Relaxed crystal structures

La6Ir3Zn (P21/m), relaxed in r2SCAN:
{"group": "P2_1/m", "cell": {"a": 12.255, "b": 4.261, "c": 12.305, "beta": 109.96}, "sites": [["La", "2e", 0.0446, 0.25, 0.399], ["La", "2e", 0.1031, 0.25, 0.9436], ["La", "2e", 0.3698, 0.25, 0.5455], ["La", "2e", 0.5698, 0.25, 0.9101], ["La", "2e", 0.7222, 0.25, 0.2362], ["La", "2e", 0.7824, 0.25, 0.7358], ["Ir", "2e", 0.0552, 0.25, 0.1677], ["Ir", "2e", 0.339, 0.25, 0.9228], ["Ir", "2e", 0.802, 0.25, 0.4977], ["Zn", "2e", 0.4471, 0.25, 0.2995]]}

CaZn3Ga (I4mm), relaxed in r2SCAN:
{"group": "I4mm", "cell": {"a": 4.195, "c": 10.593}, "sites": [["Ca", "2a", 0, 0, 0], ["Zn", "2a", 0, 0, 0.3835], ["Zn", "4b", 0, 0.5, 0.2503], ["Ga", "2a", 0, 0, 0.6162]]}

La2Rh2Zn15 (R-3m), relaxed in r2SCAN:
{"group": "R-3m", "cell": {"a": 9.057, "c": 12.992}, "sites": [["La", "6c", 0, 0, 0.3353], ["Rh", "6c", 0, 0, 0.1106], ["Zn", "9d", 0.5, 0, 0.5], ["Zn", "18f", 0.2774, 0, 0], ["Zn", "18h", 0.1661, 0.8339, 0.1796]]}

La2Rh2Zn15 (C2/m), relaxed in r2SCAN:
{"group": "C2/m", "cell": {"a": 10.24, "b": 9.028, "c": 6.829, "beta": 100}, "sites": [["La", "4i", 0.6603, 0, 0.3305], ["Rh", "4e", 0.25, 0.25, 0], ["Zn", "4i", 0.8966, 0, 0.0945], ["Zn", "2c", 0, 0, 0.5], ["Zn", "8j", 0.1482, 0.1467, 0.2955], ["Zn", "4g", 0, 0.2774, 0], ["Zn", "8j", 0.9031, 0.2517, 0.3467], ["Zn", "4i", 0.3422, 0, 0.1528]]}

La2Cd2Zn15 (R-3m), relaxed in r2SCAN:
{"group": "R-3m", "cell": {"a": 9.147, "c": 13.355}, "sites": [["La", "6c", 0, 0, 0.3416], ["Cd", "6c", 0, 0, 0.1039], ["Zn", "9d", 0.5, 0, 0.5], ["Zn", "18f", 0.2941, 0, 0], ["Zn", "18h", 0.1714, 0.8286, 0.1783]]}
